Relaxed crystal structures

Zr4NbTe4 (I4/m), relaxed in r2SCAN+rVV10:
{"group": "I4/m", "cell": {"a": 10.664, "c": 3.877}, "sites": [["Zr", "8h", 0.3144, 0.3754, 0], ["Nb", "2a", 0, 0, 0], ["Te", "8h", 0.0546, 0.2819, 0]]}
